Relaxed structures from a DFT study of Hf on Ge's site at the 30° Shockley partial in Ge (Fd-3m)

They can include metastable forms and reference structures, such as a clean host or a free molecule. Learned potentials proposed many of the starting structures, and made any amorphous part.

The defect in the perfect supercell (Ge575Hf), relaxed in r2SCAN:
576
Lattice="20.8635 -19.6703 0 20.8635 19.6703 0 0 0 16.0607" pbc="T T T"
Ge 20.864 -17.21 0.001
Ge 23.181 -16.392 0.001
Ge 16.227 -13.93 0.001
Ge 23.179 -13.934 0.001
Ge 18.545 -13.112 0.001
Ge 25.497 -13.116 0.001
Ge 11.591 -10.653 0
Ge 18.544 -10.654 0
Ge 25.495 -10.657 0.001
Ge 13.909 -9.834 0
Ge 20.862 -9.835 0
Ge 27.812 -9.838 0.002
Ge 13.909 -7.376 0
Ge 20.86 -7.377 0
Ge 27.779 -7.378 0.019
Ge 9.274 -6.556 0
Ge 16.226 -6.557 0
Ge 23.176 -6.556 0.001
Ge 30.088 -6.56 0.019
Ge 9.273 -4.098 0
Ge 16.227 -4.099 0
Ge 23.18 -4.098 0
Ge 30.133 -4.096 -0.001
Ge 37.092 -4.096 0.002
Ge 4.637 -3.278 0
Ge 11.591 -3.279 0
Ge 18.545 -3.28 0
Ge 25.498 -3.278 0.001
Ge 32.441 -3.231 0.02
Ge 4.637 -0.82 0
Ge 11.591 -0.821 0
Ge 18.546 -0.822 0
Ge 25.499 -0.819 0
Ge 32.443 -0.782 0.019
Ge 39.412 -0.817 0.001
Ge 0.002 0.001 0.001
Ge 6.955 -0.001 0
Ge 13.909 -0.001 0
Ge 20.863 -0.001 0
Ge 27.816 0.002 0.001
Ge 34.773 0.007 0.002
Ge 6.954 2.457 0
Ge 13.91 2.457 0
Ge 20.864 2.458 0
Ge 27.817 2.461 0
Ge 34.773 2.465 0.001
Ge 9.273 3.275 0.001
Ge 16.229 3.274 -0.001
Ge 23.182 3.278 0
Ge 30.134 3.284 0.001
Ge 37.092 3.283 0.001
Ge 9.271 5.732 0.001
Ge 16.23 5.731 0
Ge 23.183 5.737 0
Ge 30.135 5.741 0
Ge 11.59 6.554 0.001
Ge 18.547 6.554 0
Ge 25.5 6.558 0
Ge 32.454 6.559 0
Ge 11.589 9.013 0.002
Ge 18.549 9.013 0
Ge 25.501 9.016 0
Ge 13.926 9.795 0.028
Ge 20.866 9.835 0
Ge 27.818 9.837 0
Ge 20.87 12.294 0
Ge 27.82 12.295 0
Ge 16.27 13.11 0.028
Ge 23.186 13.114 0
Ge 23.183 15.572 0
Ge 18.547 16.393 0.001
Ge 13.983 12.241 0.111
Ge 19.704 -16.391 2.008
Ge 19.703 -13.933 2.008
Ge 26.658 -13.934 2.008
Ge 15.067 -13.11 2.008
Ge 22.02 -13.114 2.009
Ge 15.067 -10.653 2.008
Ge 22.019 -10.656 2.009
Ge 28.975 -10.657 2.009
Ge 10.432 -9.834 2.007
Ge 17.385 -9.834 2.008
Ge 24.336 -9.836 2.009
Ge 10.433 -7.376 2.007
Ge 17.384 -7.376 2.008
Ge 24.322 -7.378 2.015
Ge 31.294 -7.379 2.007
Ge 12.75 -6.556 2.007
Ge 19.702 -6.558 2.008
Ge 26.633 -6.555 2.022
Ge 33.618 -6.56 2.043
Ge 5.797 -4.097 2.007
Ge 12.75 -4.098 2.007
Ge 19.704 -4.1 2.007
Ge 26.655 -4.097 2.01
Ge 33.615 -4.096 2.007
Ge 8.114 -3.278 2.008
Ge 15.068 -3.279 2.007
Ge 22.021 -3.279 2.008
Ge 28.975 -3.277 2.007
Ge 35.933 -3.276 2.009
Ge 1.162 -0.818 2.009
Ge 8.114 -0.821 2.008
Ge 15.068 -0.821 2.007
Ge 22.022 -0.82 2.007
Ge 28.974 -0.817 2.01
Ge 35.932 -0.817 2.009
Ge 3.479 0.001 2.008
Ge 10.432 -0.002 2.008
Ge 17.387 -0.003 2.007
Ge 24.34 0 2.007
Ge 31.285 0.024 2.022
Ge 38.251 0.001 2.008
Ge 3.478 2.459 2.008
Ge 10.432 2.455 2.008
Ge 17.388 2.455 2.007
Ge 24.341 2.459 2.007
Ge 31.29 2.477 2.015
Ge 38.25 2.46 2.008
Ge 5.796 3.278 2.008
Ge 12.75 3.274 2.008
Ge 19.705 3.277 2.007
Ge 26.658 3.28 2.008
Ge 33.613 3.284 2.009
Ge 12.751 5.732 2.009
Ge 19.706 5.735 2.007
Ge 26.659 5.738 2.007
Ge 33.613 5.741 2.008
Ge 15.076 6.531 2.018
Ge 8.113 6.555 2.008
Ge 22.024 6.556 2.007
Ge 28.976 6.56 2.008
Ge 15.082 8.981 2.027
Ge 22.025 9.015 2.007
Ge 28.977 9.018 2.007
Ge 10.43 9.833 2.009
Ge 17.392 9.831 2.01
Ge 24.342 9.836 2.008
Ge 17.424 12.292 2.028
Ge 24.345 12.294 2.008
Ge 19.732 13.115 2.019
Ge 26.661 13.115 2.007
Ge 19.709 15.573 2.009
Ge 22.026 16.394 2.008
Ge 20.864 -17.211 4.016
Ge 23.182 -16.392 4.016
Ge 16.226 -13.932 4.016
Ge 23.181 -13.934 4.015
Ge 18.543 -13.113 4.016
Ge 25.499 -13.114 4.016
Ge 11.59 -10.652 4.015
Ge 18.543 -10.655 4.016
Ge 25.498 -10.655 4.016
Ge 13.908 -9.833 4.015
Ge 20.86 -9.836 4.016
Ge 27.816 -9.835 4.016
Ge 13.907 -7.376 4.015
Ge 20.855 -7.378 4.018
Ge 27.813 -7.376 4.016
Ge 9.275 -6.556 4.014
Ge 16.224 -6.557 4.015
Ge 23.169 -6.556 4.021
Ge 30.133 -6.557 4.013
Ge 9.274 -4.098 4.015
Ge 16.226 -4.099 4.015
Ge 23.179 -4.098 4.016
Ge 30.135 -4.098 4.015
Ge 37.093 -4.097 4.016
Ge 4.639 -3.277 4.016
Ge 11.591 -3.279 4.015
Ge 18.545 -3.281 4.014
Ge 25.497 -3.277 4.017
Ge 32.453 -3.276 4.013
Ge 4.638 -0.819 4.016
Ge 11.592 -0.821 4.015
Ge 18.546 -0.824 4.014
Ge 25.497 -0.818 4.016
Ge 32.452 -0.815 4.016
Ge 39.41 -0.819 4.015
Ge 0.001 0 4.015
Ge 6.956 0 4.016
Ge 13.91 -0.002 4.015
Ge 20.863 -0.001 4.015
Ge 27.815 0.002 4.017
Ge 34.771 0.002 4.016
Ge 6.955 2.458 4.016
Ge 13.91 2.455 4.016
Ge 20.865 2.457 4.015
Ge 27.817 2.461 4.016
Ge 34.772 2.461 4.016
Ge 9.273 3.278 4.015
Ge 16.231 3.266 4.019
Ge 23.182 3.278 4.015
Ge 30.131 3.29 4.021
Ge 37.09 3.28 4.016
Ge 9.273 5.736 4.015
Ge 16.235 5.721 4.023
Ge 23.183 5.736 4.014
Ge 30.134 5.746 4.018
Ge 11.592 6.554 4.015
Ge 18.549 6.553 4.017
Ge 25.5 6.558 4.015
Ge 32.453 6.56 4.016
Ge 11.591 9.013 4.016
Ge 18.551 9.012 4.017
Ge 25.502 9.016 4.015
Ge 13.91 9.83 4.016
Ge 20.869 9.834 4.017
Ge 27.818 9.838 4.014
Ge 13.912 12.291 4.037
Ge 20.882 12.292 4.024
Ge 27.822 12.296 4.013
Ge 16.232 13.114 4.016
Ge 23.195 13.115 4.02
Ge 23.185 15.573 4.016
Ge 18.548 16.392 4.015
Ge 19.704 -16.392 6.023
Ge 19.703 -13.933 6.023
Ge 26.659 -13.934 6.023
Ge 15.067 -13.112 6.023
Ge 22.021 -13.114 6.023
Ge 15.066 -10.654 6.023
Ge 22.02 -10.656 6.023
Ge 28.976 -10.655 6.023
Ge 10.431 -9.833 6.023
Ge 17.384 -9.835 6.023
Ge 24.338 -9.835 6.023
Ge 10.432 -7.375 6.023
Ge 17.38 -7.377 6.023
Ge 24.337 -7.377 6.023
Ge 31.292 -7.376 6.023
Ge 12.75 -6.556 6.023
Ge 19.695 -6.557 6.023
Ge 26.655 -6.556 6.023
Ge 33.61 -6.554 6.022
Ge 5.798 -4.097 6.023
Ge 12.75 -4.099 6.023
Ge 19.702 -4.099 6.023
Ge 26.658 -4.098 6.023
Ge 33.612 -4.095 6.023
Ge 8.116 -3.278 6.023
Ge 15.068 -3.28 6.023
Ge 22.02 -3.278 6.023
Ge 28.976 -3.278 6.023
Ge 35.931 -3.277 6.023
Ge 1.161 -0.819 6.023
Ge 8.115 -0.82 6.023
Ge 15.069 -0.822 6.023
Ge 22.021 -0.82 6.023
Ge 28.976 -0.819 6.023
Ge 35.931 -0.819 6.023
Ge 3.478 0.001 6.023
Ge 10.433 -0.001 6.023
Ge 17.389 -0.009 6.023
Ge 24.338 0.002 6.023
Ge 31.293 0.003 6.023
Ge 38.25 0.001 6.023
Ge 17.392 2.446 6.023
Ge 3.478 2.459 6.023
Ge 10.433 2.458 6.023
Ge 24.34 2.46 6.023
Ge 31.293 2.463 6.023
Ge 38.249 2.459 6.023
Ge 5.796 3.278 6.023
Ge 12.751 3.276 6.023
Ge 19.707 3.275 6.023
Ge 26.657 3.281 6.023
Ge 33.612 3.281 6.023
Ge 12.751 5.734 6.023
Ge 19.709 5.733 6.023
Ge 26.659 5.739 6.023
Ge 33.612 5.739 6.023
Ge 8.113 6.556 6.023
Ge 15.07 6.551 6.023
Ge 22.026 6.555 6.023
Ge 28.974 6.566 6.023
Ge 15.071 9.011 6.022
Ge 22.028 9.013 6.023
Ge 28.976 9.022 6.023
Ge 10.431 9.835 6.023
Ge 17.389 9.834 6.023
Ge 24.345 9.835 6.023
Ge 17.392 12.293 6.023
Ge 24.355 12.293 6.023
Ge 19.711 13.114 6.023
Ge 26.668 13.115 6.023
Ge 19.707 15.573 6.023
Ge 22.025 16.393 6.023
Ge 20.864 -17.211 8.03
Ge 23.182 -16.392 8.03
Ge 16.226 -13.932 8.03
Ge 23.181 -13.934 8.03
Ge 18.543 -13.113 8.03
Ge 25.499 -13.114 8.03
Ge 11.59 -10.653 8.03
Ge 18.543 -10.655 8.03
Ge 25.498 -10.655 8.03
Ge 13.908 -9.834 8.03
Ge 20.86 -9.836 8.03
Ge 27.816 -9.835 8.03
Ge 13.907 -7.376 8.031
Ge 20.855 -7.378 8.027
Ge 27.813 -7.377 8.03
Ge 9.275 -6.556 8.031
Ge 16.224 -6.557 8.031
Ge 23.169 -6.556 8.025
Ge 30.133 -6.557 8.032
Ge 9.274 -4.098 8.031
Ge 16.227 -4.099 8.031
Ge 23.179 -4.098 8.029
Ge 30.135 -4.098 8.031
Ge 37.093 -4.097 8.03
Ge 4.639 -3.277 8.03
Ge 11.591 -3.279 8.03
Ge 18.545 -3.281 8.031
Ge 25.497 -3.277 8.029
Ge 32.453 -3.276 8.032
Ge 4.638 -0.819 8.03
Ge 11.592 -0.821 8.03
Ge 18.547 -0.824 8.032
Ge 25.497 -0.818 8.029
Ge 32.452 -0.815 8.03
Ge 39.409 -0.819 8.03
Ge 0.001 0.001 8.03
Ge 6.956 0 8.03
Ge 13.91 -0.002 8.03
Ge 20.863 -0.001 8.031
Ge 27.815 0.002 8.029
Ge 34.771 0.002 8.03
Ge 6.955 2.458 8.03
Ge 13.91 2.455 8.03
Ge 20.865 2.457 8.031
Ge 27.817 2.461 8.03
Ge 34.772 2.461 8.03
Ge 9.273 3.278 8.03
Ge 16.232 3.266 8.026
Ge 23.182 3.278 8.031
Ge 30.131 3.29 8.025
Ge 37.09 3.28 8.03
Ge 9.273 5.736 8.03
Ge 16.235 5.721 8.022
Ge 23.183 5.736 8.031
Ge 30.134 5.746 8.028
Ge 11.592 6.554 8.03
Ge 18.549 6.553 8.029
Ge 25.5 6.558 8.031
Ge 32.453 6.56 8.03
Ge 11.591 9.013 8.03
Ge 18.55 9.012 8.028
Ge 25.502 9.016 8.031
Ge 13.91 9.83 8.028
Ge 20.868 9.834 8.029
Ge 27.819 9.838 8.031
Ge 13.912 12.291 8.008
Ge 20.882 12.292 8.022
Ge 27.822 12.296 8.032
Ge 16.232 13.114 8.029
Ge 23.195 13.114 8.026
Ge 23.185 15.573 8.03
Ge 18.548 16.392 8.03
Ge 19.704 -16.391 10.037
Ge 19.703 -13.933 10.037
Ge 26.658 -13.934 10.037
Ge 15.067 -13.111 10.037
Ge 22.02 -13.114 10.037
Ge 15.068 -10.653 10.038
Ge 22.019 -10.656 10.037
Ge 28.975 -10.657 10.037
Ge 10.432 -9.834 10.038
Ge 17.385 -9.834 10.038
Ge 24.336 -9.836 10.036
Ge 10.433 -7.376 10.039
Ge 17.384 -7.376 10.038
Ge 24.322 -7.378 10.031
Ge 31.294 -7.378 10.039
Ge 12.75 -6.556 10.039
Ge 19.702 -6.558 10.038
Ge 26.633 -6.555 10.024
Ge 33.619 -6.56 10.002
Ge 5.797 -4.097 10.038
Ge 12.75 -4.098 10.038
Ge 19.704 -4.1 10.038
Ge 26.655 -4.097 10.036
Ge 33.615 -4.096 10.039
Ge 8.114 -3.279 10.038
Ge 15.068 -3.279 10.038
Ge 22.021 -3.279 10.038
Ge 28.974 -3.277 10.038
Ge 35.933 -3.276 10.037
Ge 1.162 -0.818 10.037
Ge 8.114 -0.821 10.038
Ge 15.069 -0.821 10.038
Ge 22.023 -0.82 10.038
Ge 28.974 -0.816 10.036
Ge 35.932 -0.817 10.037
Ge 3.479 0.001 10.037
Ge 10.432 -0.002 10.038
Ge 17.387 -0.003 10.038
Ge 24.34 0 10.038
Ge 31.285 0.024 10.024
Ge 38.251 0.002 10.038
Ge 3.478 2.459 10.037
Ge 10.432 2.455 10.037
Ge 17.388 2.455 10.038
Ge 24.341 2.459 10.038
Ge 31.29 2.477 10.031
Ge 38.249 2.46 10.037
Ge 5.796 3.278 10.037
Ge 12.75 3.274 10.037
Ge 19.705 3.277 10.038
Ge 26.658 3.28 10.038
Ge 33.613 3.283 10.036
Ge 12.751 5.732 10.037
Ge 19.706 5.735 10.038
Ge 26.66 5.738 10.038
Ge 33.613 5.741 10.037
Ge 15.076 6.53 10.027
Ge 8.113 6.555 10.038
Ge 22.024 6.556 10.038
Ge 28.977 6.56 10.038
Ge 15.082 8.98 10.017
Ge 22.025 9.015 10.038
Ge 28.977 9.018 10.038
Ge 10.43 9.833 10.037
Ge 17.392 9.831 10.036
Ge 24.343 9.836 10.038
Ge 17.424 12.292 10.018
Ge 24.345 12.294 10.038
Ge 19.732 13.115 10.027
Ge 26.662 13.115 10.038
Ge 19.709 15.573 10.037
Ge 22.026 16.394 10.037
Ge 13.983 12.241 11.934
Ge 20.864 -17.21 12.045
Ge 23.181 -16.392 12.045
Ge 16.227 -13.93 12.045
Ge 23.179 -13.934 12.045
Ge 18.545 -13.112 12.045
Ge 25.497 -13.116 12.044
Ge 11.591 -10.653 12.046
Ge 18.544 -10.654 12.045
Ge 25.495 -10.657 12.044
Ge 13.909 -9.834 12.046
Ge 20.862 -9.835 12.046
Ge 27.812 -9.838 12.043
Ge 13.909 -7.376 12.046
Ge 20.86 -7.377 12.046
Ge 27.779 -7.378 12.027
Ge 9.274 -6.556 12.046
Ge 16.226 -6.557 12.046
Ge 23.177 -6.557 12.045
Ge 30.087 -6.56 12.026
Ge 9.273 -4.098 12.046
Ge 16.227 -4.099 12.046
Ge 23.18 -4.098 12.045
Ge 30.133 -4.096 12.046
Ge 37.092 -4.096 12.044
Ge 4.637 -3.278 12.046
Ge 11.591 -3.279 12.046
Ge 18.545 -3.28 12.046
Ge 25.497 -3.278 12.045
Ge 32.441 -3.231 12.026
Ge 4.637 -0.82 12.045
Ge 11.591 -0.821 12.046
Ge 18.546 -0.822 12.046
Ge 25.499 -0.819 12.046
Ge 32.442 -0.783 12.027
Ge 39.412 -0.817 12.045
Ge 0.002 0.001 12.045
Ge 6.955 -0.001 12.045
Ge 13.909 -0.001 12.046
Ge 20.863 -0.001 12.046
Ge 27.817 0.002 12.045
Ge 34.773 0.007 12.043
Ge 6.954 2.457 12.045
Ge 13.91 2.457 12.046
Ge 20.864 2.457 12.046
Ge 27.817 2.461 12.045
Ge 34.773 2.464 12.044
Ge 9.273 3.275 12.045
Ge 16.229 3.273 12.046
Ge 23.182 3.279 12.046
Ge 30.134 3.284 12.045
Ge 37.092 3.283 12.045
Ge 9.271 5.732 12.045
Ge 16.23 5.731 12.045
Ge 23.183 5.737 12.046
Ge 30.135 5.741 12.046
Ge 11.59 6.554 12.045
Ge 18.547 6.554 12.045
Ge 25.5 6.558 12.046
Ge 32.454 6.559 12.046
Ge 11.589 9.012 12.044
Ge 18.549 9.013 12.045
Ge 25.501 9.016 12.046
Ge 13.927 9.795 12.017
Ge 20.866 9.835 12.045
Ge 27.818 9.837 12.046
Ge 20.87 12.293 12.046
Ge 27.82 12.295 12.046
Ge 16.27 13.11 12.017
Ge 23.186 13.114 12.046
Ge 23.183 15.572 12.046
Ge 18.547 16.393 12.045
Ge 19.712 -16.382 14.053
Ge 19.707 -13.926 14.053
Ge 26.646 -13.948 14.053
Ge 15.068 -13.112 14.053
Ge 22.024 -13.11 14.053
Ge 15.068 -10.654 14.053
Ge 22.022 -10.653 14.053
Ge 28.95 -10.689 14.053
Ge 10.432 -9.834 14.053
Ge 17.385 -9.835 14.053
Ge 24.339 -9.834 14.053
Ge 10.432 -7.376 14.053
Ge 17.384 -7.377 14.053
Ge 24.335 -7.376 14.053
Ge 31.152 -7.429 14.053
Ge 12.75 -6.557 14.053
Ge 19.701 -6.558 14.053
Ge 26.651 -6.555 14.053
Hf 33.608 -6.553 14.053
Ge 5.797 -4.097 14.053
Ge 12.75 -4.098 14.053
Ge 19.704 -4.1 14.053
Ge 26.656 -4.097 14.053
Ge 33.614 -3.945 14.053
Ge 8.114 -3.278 14.053
Ge 15.068 -3.279 14.053
Ge 22.021 -3.279 14.053
Ge 28.973 -3.275 14.053
Ge 35.956 -3.232 14.053
Ge 1.158 -0.822 14.053
Ge 8.114 -0.82 14.053
Ge 15.069 -0.821 14.053
Ge 22.023 -0.82 14.053
Ge 28.975 -0.817 14.053
Ge 35.954 -0.783 14.053
Ge 3.475 -0.004 14.053
Ge 10.432 -0.001 14.053
Ge 17.387 -0.003 14.053
Ge 24.34 0.001 14.053
Ge 31.292 0.008 14.053
Ge 38.268 0.023 14.053
Ge 3.472 2.453 14.053
Ge 10.432 2.457 14.053
Ge 17.388 2.454 14.053
Ge 24.341 2.459 14.053
Ge 31.293 2.465 14.053
Ge 38.259 2.476 14.053
Ge 5.789 3.268 14.053
Ge 12.75 3.277 14.053
Ge 19.705 3.277 14.053
Ge 26.658 3.28 14.053
Ge 33.613 3.281 14.053
Ge 12.75 5.735 14.053
Ge 19.706 5.735 14.053
Ge 26.659 5.738 14.053
Ge 33.613 5.74 14.053
Ge 8.098 6.532 14.053
Ge 15.07 6.553 14.053
Ge 22.023 6.556 14.053
Ge 28.976 6.561 14.053
Ge 15.072 9.011 14.053
Ge 22.024 9.015 14.053
Ge 28.977 9.018 14.053
Ge 10.396 9.796 14.053
Ge 17.389 9.832 14.053
Ge 24.342 9.836 14.053
Ge 17.391 12.291 14.053
Ge 24.345 12.294 14.053
Ge 19.708 13.112 14.053
Ge 26.662 13.115 14.053
Ge 19.705 15.571 14.053
Ge 22.022 16.391 14.053
